Relaxed structures: P63/mmc Ru(0001) on Fd-3m LaRu2(111)

4 cells of Ru(0001) on 1 of LaRu2(111), with [2-1-10] along [10-1]; the film is strained by +0.3% and +0.3% in the plane and +0.0% along its normal. The learned potential PET-MAD placed the film on the substrate, for up to three pairs of terminations. DFT then relaxed up to 6 Å on each side of the interface, with the rest of the substrate held and the rest of the film rigid, and the same atoms of each slab alone.

The interface (La6Ru36), relaxed in r2SCAN+rVV10:
42
Lattice="5.4147 0 0 -2.7073 4.6892 0 0 0 38.4" pbc="T T F"
La 2.704 4.685 6.692
Ru 2.702 0.001 8.203
Ru 1.372 2.322 8.2
Ru 4.055 2.333 8.203
La 2.695 4.685 9.945
Ru -0.011 3.122 10.387
La 2.7 1.561 11.024
Ru 0 1.563 12.662
Ru -1.354 3.908 12.662
Ru 1.354 3.908 12.662
La 2.713 1.557 14.374
Ru -2.698 4.679 14.752
La -0.007 3.124 15.438
Ru 4.192 0.692 17.136
Ru 1.302 0.729 17.154
Ru 2.716 3.178 17.154
La 0.035 3.089 18.759
Ru 2.773 1.506 19.053
Ru 1.333 0.698 21.133
Ru 4.156 0.699 21.142
Ru 2.746 3.145 21.132
Ru 0.043 3.073 21.354
Ru 2.753 1.508 23.225
Ru 0.05 1.471 23.299
Ru -1.347 3.876 23.294
Ru 1.434 3.868 23.3
Ru 1.403 0.734 25.403
Ru 4.093 0.735 25.398
Ru 0.036 3.077 25.403
Ru 2.748 3.064 25.403
Ru 0.049 1.507 27.525
Ru 2.756 1.507 27.525
Ru -1.305 3.851 27.525
Ru 1.402 3.851 27.525
Ru 1.403 0.727 29.674
Ru 4.11 0.727 29.674
Ru 0.049 3.071 29.674
Ru 2.757 3.071 29.674
Ru 0.05 1.507 31.723
Ru 2.757 1.507 31.723
Ru -1.304 3.852 31.723
Ru 1.404 3.852 31.723

The strained slab of P63/mmc Ru(0001) alone (Ru24), relaxed in r2SCAN+rVV10:
24
Lattice="5.4147 0 0 -2.7073 4.6892 0 0 0 24" pbc="T T F"
Ru 1.394 0.726 6.775
Ru 4.101 0.726 6.775
Ru 0.04 3.07 6.775
Ru 2.747 3.07 6.775
Ru 0.045 1.505 8.805
Ru 2.752 1.505 8.805
Ru -1.309 3.849 8.805
Ru 1.398 3.849 8.805
Ru 1.391 0.727 10.931
Ru 4.098 0.727 10.931
Ru 0.037 3.072 10.931
Ru 2.744 3.072 10.931
Ru 0.042 1.506 13.056
Ru 2.75 1.506 13.056
Ru -1.311 3.85 13.056
Ru 1.396 3.85 13.056
Ru 1.397 0.726 15.205
Ru 4.104 0.726 15.205
Ru 0.043 3.07 15.205
Ru 2.751 3.07 15.205
Ru 0.044 1.506 17.254
Ru 2.751 1.506 17.254
Ru -1.31 3.85 17.254
Ru 1.397 3.85 17.254

The interface (La6Ru36), relaxed in r2SCAN+rVV10:
42
Lattice="5.4147 0 0 -2.7073 4.6892 0 0 0 38.4" pbc="T T F"
La 2.712 1.558 7.209
Ru 0.021 3.115 7.236
Ru -0.003 1.444 8.983
Ru -1.438 3.952 8.99
Ru 1.453 3.965 8.99
La 2.705 1.56 10.666
Ru 2.707 4.682 11.361
La -0.001 3.12 11.754
Ru 1.354 0.781 13.478
Ru 4.061 0.781 13.478
Ru 2.707 3.126 13.478
La -0.002 3.118 15.233
La 2.708 4.67 15.686
Ru 2.707 1.561 16.027
Ru 2.725 0.028 18.256
Ru -1.333 2.401 18.269
Ru 1.35 2.414 18.292
La 0.021 0.065 18.528
Ru 2.719 1.613 20.423
Ru -1.261 3.907 20.748
Ru 0.03 1.695 20.759
Ru 1.306 3.901 20.755
Ru 1.387 0.84 22.792
Ru 4.061 0.838 22.793
Ru 0.008 3.18 22.82
Ru 2.721 3.153 22.791
Ru 0.019 1.601 24.908
Ru 2.727 1.609 24.898
Ru -1.341 3.957 24.915
Ru 1.379 3.958 24.908
Ru 1.361 0.834 27.035
Ru 4.069 0.834 27.035
Ru 0.008 3.178 27.035
Ru 2.715 3.178 27.035
Ru 0.007 1.617 29.183
Ru 2.714 1.617 29.183
Ru -1.347 3.961 29.183
Ru 1.361 3.961 29.183
Ru 1.362 0.835 31.233
Ru 4.07 0.835 31.233
Ru 0.008 3.18 31.233
Ru 2.716 3.18 31.233
